Relaxed structures: amorphous Si17Te55Se28

A learned potential made each cell by melting and quenching, and DFT then relaxed it at 0 K.

A cell of the glass, with its volume free (28 Se, 17 Si and 55 Te atoms), relaxed in r2SCAN+rVV10:
100
Lattice="15.0286 0 0 0 15.0286 0 0 0 15.0286" pbc="T T T"
Si 2.676 11.659 0.334
Te 0.294 6.375 0.578
Si 8.69 4.803 0.727
Se 10.675 12.25 0.675
Si 8.478 12.95 0.676
Te 10.828 3.45 0.988
Se 12.497 8.637 0.982
Se 4.224 13.271 0.96
Te 8.703 7.286 1.133
Si 5.943 11.907 1.619
Se 12.507 0.425 1.688
Te 1.215 3.509 1.715
Si 3.376 9.376 1.904
Se 1.656 10.832 2.223
Si 11.691 13.412 2.344
Te 7.19 3.759 2.507
Te 2.803 7.089 2.736
Se 7.421 13.318 2.684
Te 1.216 14.73 2.654
Te 13.338 7.052 2.825
Te 9.084 1.827 2.94
Se 13.422 12.151 3.147
Te 5.476 10.015 3.199
Si 14.042 0.826 3.381
Te 3.129 2.196 3.541
Te 14.067 3.324 3.627
Se 10.865 9.386 3.728
Te 5.377 6.554 3.818
Se 10.444 13.701 4.234
Te 10.371 5.527 4.398
Te 14.591 8.999 4.913
Te 8.8 10.463 4.972
Si 12.545 13.168 5.002
Te 10.439 2.953 5.192
Te 4.203 4.412 5.177
Se 13.636 0.08 5.541
Si 12.185 9.515 5.555
Te 4.338 0.217 5.693
Te 2.951 10.719 5.73
Te 8.099 6.3 5.876
Te 2.115 13.386 5.982
Te 0.6 5.043 6.138
Te 6.417 12.187 6.282
Te 2.34 2.141 6.518
Si 9.069 8.582 6.632
Te 2.081 7.364 6.997
Te 0.439 10.958 6.988
Te 12.217 11.652 6.975
Te 8.516 0.538 7.198
Se 11.279 8.134 7.157
Te 5.461 9.806 7.445
Te 6.627 2.503 7.574
Te 13.637 5.089 8.028
Te 4.443 6.598 8.186
Te 7.913 13.175 8.404
Te 9.8 5.299 8.596
Te 7.897 9.098 8.755
Se 2.591 2.545 9.13
Se 4.045 14.004 9.205
Te 14.792 7.624 9.392
Te 7.422 4.293 9.533
Se 11.289 13.931 9.702
Te 13.905 1.752 9.763
Te 0.255 14.339 9.872
Si 2.491 0.466 10.012
Te 3.183 10.195 10.295
Te 11.07 9.576 10.58
Te 4.132 7.664 10.798
Te 11.289 4.473 10.891
Si 11.912 0.704 10.985
Se 10.187 2.146 11.144
Se 7.034 0.602 11.171
Te 12.657 7.425 11.171
Te 0.609 9.933 11.163
Si 5.005 14.533 11.215
Te 0.346 3.759 11.79
Si 11.172 12.991 11.784
Se 4.975 4.508 11.937
Se 9.029 12.199 12.045
Se 3.36 0.823 12.111
Te 7.39 7.828 12.135
Se 12.418 11.146 12.195
Se 5.587 12.694 12.423
Si 7.542 13.883 12.544
Se 12.098 14.655 13.028
Te 1.712 6.047 13.068
Si 6.482 5.724 13.186
Se 8.138 4.22 13.624
Te 9.746 7.983 13.694
Te 0.942 12.648 13.829
Te 13.895 2.89 13.902
Si 3.784 4.777 13.917
Te 12.273 5.151 14.144
Te 14.49 8.81 14.369
Se 8.119 14.875 14.511
Se 3.726 9.728 14.666
Te 1.409 0.146 14.884
Se 3.49 2.917 15.02
Se 5.159 6.294 14.967
Se 7.317 11.13 14.969

A cell of the glass, with its volume free (28 Se, 17 Si and 55 Te atoms), relaxed in r2SCAN+rVV10:
100
Lattice="15.0746 0 0 0 15.0746 0 0 0 15.0746" pbc="T T T"
Si 3.447 1.597 0.076
Se 7.808 3.035 0.099
Te 6.675 6.97 0.127
Te 9.496 11.145 0.185
Se 6.855 14.25 0.241
Te 4.042 10.146 0.325
Te 4.164 5.722 0.445
Si 11.936 11.81 0.549
Te 0.062 14.245 0.482
Si 8.304 0.889 0.729
Te 13.281 9.87 1.43
Te 6.278 9.264 1.651
Se 9.806 7.554 1.97
Te 2.091 8.963 2.042
Se 10.85 3.843 2.149
Te 4.592 2.032 2.241
Si 8.63 3.366 2.231
Se 13.286 6.425 2.222
Te 11.904 13.665 2.33
Te 0.167 4.525 2.914
Si 11.213 5.983 2.895
Te 3.521 6.726 2.874
Se 8.566 1.202 2.977
Te 3.472 13.772 3.182
Te 1.991 2.056 3.356
Se 7.3 4.816 3.361
Te 1.344 12.101 3.435
Te 13.898 2.17 3.491
Si 9.468 7.946 4.203
Te 5.723 11.231 4.358
Te 12.868 12.243 4.508
Te 9.864 10.418 4.658
Te 0.342 8.43 4.771
Se 10.712 6.283 5.109
Se 7.326 7.855 5.069
Te 0.071 13.719 5.301
Te 9.241 13.679 5.251
Se 5.76 1.935 5.412
Te 11.976 2.723 5.386
Si 7.071 3.85 5.448
Te 6.442 13.736 5.414
Si 7.545 10.07 5.653
Te 3.291 14.373 6.031
Te 14.574 6.197 6.139
Te 2.811 8.353 6.101
Te 2.089 3.352 6.294
Se 5.501 5.291 6.308
Te 2.938 11.119 6.576
Si 4.534 3.271 6.795
Se 8.84 3.357 6.76
Te 11.939 9.337 7.086
Te 0.317 11.38 7.675
Te 10.197 14.67 7.727
Te 13.293 3.236 7.756
Te 7.285 10.621 8.105
Te 6.003 8.153 8.243
Se 2.143 5.007 8.389
Te 13.719 7.728 8.413
Te 14.708 0.983 8.472
Te 7.039 14.372 8.656
Te 8.199 4.875 8.941
Se 5.052 2.698 8.962
Te 11.612 12.625 8.975
Te 4.155 14.235 9.103
Se 0.454 9.435 9.335
Te 10.34 8.473 9.546
Te 10.735 5.687 9.595
Se 3.859 11.772 9.761
Si 3.176 3.678 9.865
Te 3.846 8.393 9.869
Te 11.222 15.03 10.637
Si 13.699 0.391 10.751
Se 2.022 1.995 10.9
Te 14.369 5.089 11.033
Te 0.139 13.461 11.148
Te 7.543 0.1 11.233
Se 10.854 2.867 11.197
Se 3.604 4.98 11.729
Te 7.172 6.103 11.712
Se 8.561 12.935 12.105
Si 12.743 3.467 12.185
Te 9.135 7.907 12.294
Te 6.829 10.35 12.28
Te 4.491 11.927 12.257
Te 5.119 8.081 12.42
Se 14.008 1.599 12.671
Si 3.039 2.979 12.672
Se 12.676 8.398 12.756
Si 13.689 6.34 13.101
Se 4.885 1.849 13.39
Te 0.978 10.646 13.467
Se 12.422 12.398 13.457
Si 14.671 12.798 13.51
Se 12.438 4.715 14.107
Si 14.256 9.049 14.278
Si 8.767 13.387 14.34
Se 0.36 7.085 14.421
Se 1.769 3.058 14.582
Se 10.165 0.099 14.691
Te 2.736 14.21 14.918

A cell of the glass, with its volume free (28 Se, 17 Si and 55 Te atoms), relaxed in r2SCAN+rVV10:
100
Lattice="15.0561 0 0 0 15.0561 0 0 0 15.0561" pbc="T T T"
Te 6.893 2.638 0.075
Te 11.175 7.884 0.116
Se 1.662 4.734 0.204
Te 2.131 14.15 0.29
Te 1.586 11.491 0.743
Te 5.582 12.615 0.809
Se 12.903 11.301 1.221
Se 9.193 11.337 1.325
Si 11.833 2.288 1.36
Te 5.663 5.17 1.402
Si 11.043 10 1.489
Se 14.08 2.558 1.681
Te 7.809 6.912 1.728
Se 10.949 0.229 1.869
Se 2.237 7.741 1.88
Te 4.177 1.595 2.135
Te 4.66 10.35 2.121
Si 1.212 5.734 2.225
Se 14.073 6.289 2.527
Se 11.057 4.069 2.598
Te 8.11 2.162 2.827
Te 14.461 14.21 3.048
Si 13.295 4.218 3.053
Si 1.057 12.289 3.085
Te 6.188 0.219 3.418
Si 13.085 11.03 3.492
Te 6.7 9.468 3.84
Se 2.179 4.417 3.851
Te 11.365 9.217 3.885
Te 6.996 4.461 3.952
Se 0.167 10.44 4.13
Te 3.201 13.283 4.163
Te 2.497 0.909 4.273
Te 12.617 13.095 4.855
Te 8.828 12.842 5.205
Te 13.593 3.747 5.508
Si 0.799 4.816 5.668
Te 3.365 7.73 5.708
Te 6.427 11.574 5.689
Te 9.749 1.62 5.751
Te 0.636 7.231 6.223
Te 3.096 10.368 6.215
Te 8.466 7.498 6.522
Te 0.201 0.461 6.817
Te 5.503 4.918 6.765
Te 10.452 11.261 6.802
Te 5.699 2.045 7.22
Se 5.609 14.218 7.514
Se 11.545 1.413 7.564
Si 8.211 1.961 7.777
Se 1.575 4.294 7.75
Te 10.893 7.846 7.78
Te 1.642 13.316 7.882
Se 14.224 10.281 8.01
Te 6.874 9.13 8.051
Te 2.149 1.806 8.232
Se 9.007 4.013 8.551
Se 12.95 13.815 8.796
Si 11.114 3.178 8.957
Se 12.822 4.725 9.039
Te 3.458 10.764 9.017
Si 14.625 12.309 8.977
Te 10.737 12.486 9.243
Te 4.503 5.752 9.26
Se 8.629 0.454 9.441
Si 6.838 14.046 9.363
Te 2.122 8.468 10.014
Si 14.935 9.611 10.089
Se 7.491 12.078 10.11
Te 6.638 7.284 10.173
Te 5.154 2.906 10.325
Te 10.141 6.717 10.259
Se 11.41 2.28 11.038
Se 0.929 5.784 10.991
Se 13.266 8.368 10.979
Se 15.033 11.659 11.143
Si 13.111 3.828 11.151
Te 5.636 0.166 11.387
Te 9.537 9.154 11.468
Te 2.924 14.572 11.492
Te 0.304 2.797 11.676
Te 14.514 0.12 11.883
Si 14.451 6.807 12.199
Te 3.306 11.846 12.192
Se 12.737 5.377 12.827
Te 4.614 3.476 13.105
Te 8.871 5.393 13.074
Te 5.908 11.986 13.152
Se 3.493 7.594 13.29
Te 11.258 13.63 13.294
Te 5.738 6.138 13.488
Si 9.208 7.789 13.58
Te 9.271 11.769 13.84
Se 0.042 8.031 14.045
Se 11.159 2.425 14.252
Se 7.966 0.211 14.473
Te 14.58 14.752 14.608
Si 10.198 0.396 14.72
Te 7.103 8.687 14.718
Si 1.942 6.974 14.776

A cell of the glass, with its volume free (28 Se, 17 Si and 55 Te atoms), relaxed in r2SCAN+rVV10:
100
Lattice="15.0812 0 0 0 15.0812 0 0 0 15.0812" pbc="T T T"
Te 14.127 13.801 0.01
Se 9.714 5.119 0.204
Te 1.318 1.039 0.354
Te 10.648 8.837 0.803
Te 10.853 13.838 0.941
Te 2.385 3.69 0.969
Si 10.974 3.413 1.116
Te 13.397 3.616 1.145
Te 0.709 9.464 1.1
Te 6.934 13.562 1.172
Te 0.464 6.738 1.477
Te 3.373 9.892 1.762
Te 6.171 4.291 1.876
Te 11.995 11.014 1.955
Si 8.599 4.855 2.196
Te 6.636 11.043 2.579
Te 13.442 14.124 2.742
Se 4.076 0.138 2.772
Si 1.807 0.498 2.825
Te 9.024 14.295 2.92
Se 9.859 3.164 3.094
Te 5.783 6.668 3.563
Te 2.251 6.456 3.671
Te 8.548 6.927 3.663
Se 0.778 13.766 3.666
Se 1.341 2.537 3.83
Se 12.128 7.27 3.924
Te 10.376 10.907 4.246
Te 2.692 9.056 4.396
Si 4.3 14.321 4.846
Te 12.986 2.036 4.937
Si 6.255 12.1 4.852
Si 12.036 9.239 5.124
Se 14.172 10.122 5.14
Se 3.959 12.08 5.201
Se 6.57 14.371 5.241
Se 4.627 3.49 5.614
Si 2.677 2.313 5.699
Te 11.046 0.182 5.915
Te 5.841 8.673 6.005
Si 11.856 6.469 6.058
Se 10.322 4.819 6.286
Se 2.896 0.154 6.384
Te 7.642 10.858 6.59
Si 12.293 3.667 6.669
Se 13.752 5.435 6.783
Se 11.275 8.418 7.131
Se 9.374 13.161 7.2
Se 3.458 6.67 7.415
Si 14.485 10.387 7.397
Se 1.642 3.336 7.464
Si 3.679 4.392 7.513
Se 1.123 11.9 7.647
Se 14.491 0.007 7.797
Si 12.268 0.518 8.109
Te 7.26 7.391 8.054
Se 0.165 8.327 8.105
Te 12.62 11.491 8.626
Te 5.038 13.212 8.574
Se 12.16 2.72 8.73
Si 14.584 13.06 8.83
Te 8.171 1.431 9.058
Si 5.057 6.704 9.102
Si 9.229 14.196 9.169
Te 5.429 0.725 9.261
Te 3.241 9.838 9.55
Te 4.95 4.225 9.687
Se 11.391 14.544 9.949
Te 9.522 4.944 10.01
Si 14.656 7.987 10.276
Te 8.729 10.732 10.276
Te 0.787 5.772 10.561
Se 12.4 7.999 10.685
Se 4.422 7.948 10.905
Se 8.15 13.162 10.88
Te 0.363 2.272 10.95
Te 4.271 11.961 11.036
Te 1.902 0.06 11.324
Te 15.063 13.164 11.299
Te 8.488 6.827 11.7
Te 10.273 3.03 11.869
Se 0.267 9.331 12.018
Te 6.7 1.165 12.2
Te 12.654 4.44 12.271
Si 13.107 9.121 12.567
Te 6.216 5.554 12.717
Te 9.608 10.177 12.82
Te 12.11 11.392 12.883
Te 1.43 6.447 13.218
Se 14.262 2.79 13.308
Se 2.868 4.328 13.606
Te 3.753 10.321 13.741
Te 4.573 1.166 14.054
Te 6.421 9.662 14.113
Te 4.549 13.381 14.076
Te 10.504 1.358 14.645
Te 12.682 7.545 14.558
Te 7.605 1.39 14.928
Te 1.721 12.992 14.955
Te 6.166 7.056 15.065

A cell of the glass, with its volume free (28 Se, 17 Si and 55 Te atoms), relaxed in r2SCAN+rVV10:
100
Lattice="15.1181 0 0 0 15.1181 0 0 0 15.1181" pbc="T T T"
Se 6.77 12.252 0.007
Si 6.385 9.994 0.244
Te 4.971 0.956 0.346
Se 3.198 4.603 0.318
Te 3.922 9.34 0.284
Si 2.838 2.329 0.54
Te 0.71 13.376 0.561
Si 12.364 2.853 0.672
Se 0.511 7.47 0.706
Si 5.355 4.453 1.128
Se 11.849 7.053 1.243
Si 13.911 6.097 1.374
Se 6.379 6.498 1.427
Te 3.291 13.73 1.37
Te 13.72 10.908 1.881
Si 7.55 11.959 2.129
Se 7.108 9.752 2.427
Se 9.75 12.428 2.487
Se 8.984 1.059 2.711
Se 2.006 2.416 2.651
Se 12.377 3.078 2.939
Si 0.936 7.277 2.941
Te 11.922 9.008 2.911
Se 9.272 4.751 2.964
Si 7.113 5.462 3.352
Te 5.463 3.573 3.492
Se 14.659 5.566 3.468
Se 6.559 13.536 3.487
Te 1.364 0.052 3.557
Se 3.103 6.981 3.572
Se 3.74 10.824 3.652
Si 8.778 14.113 3.685
Si 10.948 1.496 3.789
Se 12.264 14.707 3.817
Se 0.442 9.185 4.158
Si 2.703 9.018 4.535
Si 9.764 4.487 5.185
Te 7.149 6.963 5.384
Te 12.443 11.38 5.45
Te 0.088 1.737 5.464
Te 11.529 6.187 5.722
Si 11.533 13.754 5.775
Se 10.492 2.376 5.85
Si 4.408 11.027 5.864
Se 9.262 14.002 5.935
Te 0.785 12.638 5.971
Te 6.937 11.018 6.073
Se 7.894 4.772 6.5
Te 3.454 13.302 6.516
Te 5.772 1.403 6.67
Te 0.344 6.993 6.657
Se 3.349 9.17 6.723
Te 3.666 3.084 7.292
Te 12.021 9.655 7.641
Te 1.607 1.195 7.677
Te 12.457 14.993 7.759
Te 13.804 3.312 8.014
Te 7.262 9.299 8.245
Te 11.771 5.155 8.25
Te 14.62 9.082 8.309
Te 0.926 4.991 8.425
Te 14.492 13.288 8.519
Si 6.665 0.934 8.977
Te 5.191 5.515 9.025
Se 8.737 1.865 9.131
Te 6.779 13.526 9.122
Te 4.9 10.164 9.534
Te 9.594 13.135 9.847
Te 3.317 13.894 9.832
Te 2.105 11.176 10.342
Si 9.406 0.394 10.744
Se 5.274 1.555 10.711
Te 6.604 7.133 10.876
Te 8.964 5.666 10.987
Te 14.116 5.662 10.978
Te 13.103 10.485 11.019
Te 10.703 7.906 11.066
Te 12.614 13.206 11.184
Te 5.789 4.053 11.372
Te 11.621 1.366 11.464
Te 1.394 8.636 11.693
Te 5.822 11.483 11.907
Te 8.439 10.705 12.019
Te 1.843 2.503 12.051
Te 1.363 5.174 12.358
Te 3.573 14.187 12.554
Te 7.755 0.355 12.661
Te 12.304 6.642 12.907
Te 3.733 7.957 13.023
Te 1.703 12.087 13.235
Te 14.3 10.175 13.512
Si 10.992 1.1 13.924
Te 7.876 8.611 13.87
Se 9.597 14.453 14.169
Se 1.158 1.562 14.316
Te 6.695 3.158 14.6
Se 10.339 3.124 14.781
Te 12.492 11.983 14.765
Se 13.972 4.321 15.04
Se 12.913 0.741 15.11

A cell of the glass, with its volume free (28 Se, 17 Si and 55 Te atoms), relaxed in r2SCAN+rVV10:
100
Lattice="15.1069 0 0 0 15.1069 0 0 0 15.1069" pbc="T T T"
Te 10.171 10.637 0.238
Te 14.062 13.58 0.337
Te 14.038 5.363 0.484
Te 2.964 13.211 0.503
Te 1.533 4.517 0.591
Si 6.861 12.885 0.553
Te 3.647 10.525 0.849
Se 8.778 14.097 0.852
Te 12.685 2.208 1.538
Te 8.346 7.34 1.734
Te 2.054 6.985 2.008
Te 13.584 8.197 2.182
Te 12.292 14.63 2.159
Te 1.335 0.713 2.416
Te 10.162 5.34 2.469
Te 4.741 6.726 2.453
Se 7.384 1.6 2.744
Se 5.956 13.108 2.685
Si 7.802 14.469 2.904
Te 10.492 11.044 2.989
Te 2.095 10.056 3.138
Si 14.533 2.166 3.286
Te 13.183 10.659 3.399
Te 7.191 10.366 3.656
Se 15.077 4.308 3.944
Te 11.916 6.782 3.93
Te 0.829 13.705 4.131
Se 3.434 3.181 4.714
Se 10.106 2.168 4.758
Se 8.87 13.902 4.837
Si 7.824 2.333 4.875
Se 7.056 4.478 5.035
Se 7.846 8.207 5.055
Te 3.901 10.84 5.144
Se 13.826 1.328 5.305
Te 4.589 7.276 5.316
Te 3.257 13.588 5.43
Si 7.729 11.994 5.581
Se 2.171 6.582 5.849
Si 14.26 3.492 5.924
Si 5.329 3.308 5.997
Se 6.38 1.301 6.336
Te 0.462 10.074 6.318
Si 2.613 4.418 6.449
Si 10.885 2.739 6.838
Se 12.389 4.487 6.82
Se 9.496 11.064 6.764
Se 5.979 12.316 6.867
Si 8.479 9.053 7.069
Te 13.193 8.914 7.178
Se 0.741 3.696 7.578
Se 11.734 0.889 7.883
Se 4.41 4.235 7.886
Te 14.293 12.936 8.114
Se 9.163 3.256 8.242
Se 9.913 7.623 8.152
Te 2.174 8.895 8.21
Se 6.702 8.899 8.587
Se 8.528 14.588 8.691
Si 9.873 1.27 9.149
Te 2.591 15.091 9.087
Si 1.189 12.935 9.667
Si 8.329 7.813 9.822
Te 13.376 9.377 9.915
Te 4.922 13.199 10.064
Te 12.588 13.611 10.163
Te 2.358 10.804 10.271
Te 11.288 11.153 10.289
Se 11.773 4.683 10.447
Te 4.126 7.144 10.446
Te 7.283 11.489 10.445
Si 6.975 14.676 10.405
Se 14.613 1.758 10.501
Te 6.326 1.972 10.788
Te 7.819 5.552 10.866
Te 1.773 5.686 10.965
Si 1.275 0.487 11.213
Te 3.409 3.382 11.259
Se 10.282 1.205 11.405
Si 10.178 5.547 11.875
Te 8.697 9.254 11.872
Se 0.746 13.458 11.859
Si 11.602 3.011 11.988
Te 8.095 13.433 12.333
Se 10.685 7.601 12.632
Te 4.369 8.747 12.66
Te 13.783 2.198 12.923
Te 2.515 1.557 13.112
Te 13.928 6.684 13.118
Te 1.432 7.873 13.098
Te 7.27 2.365 13.383
Te 13.22 9.813 13.409
Te 12.334 12.603 13.518
Se 10.488 4.115 13.655
Te 5.167 13.533 13.9
Te 4.993 5.829 14.303
Te 7.664 6.518 14.321
Te 0.623 10.239 14.517
Te 5.278 3.084 15.079
Te 7.404 10.478 15.071
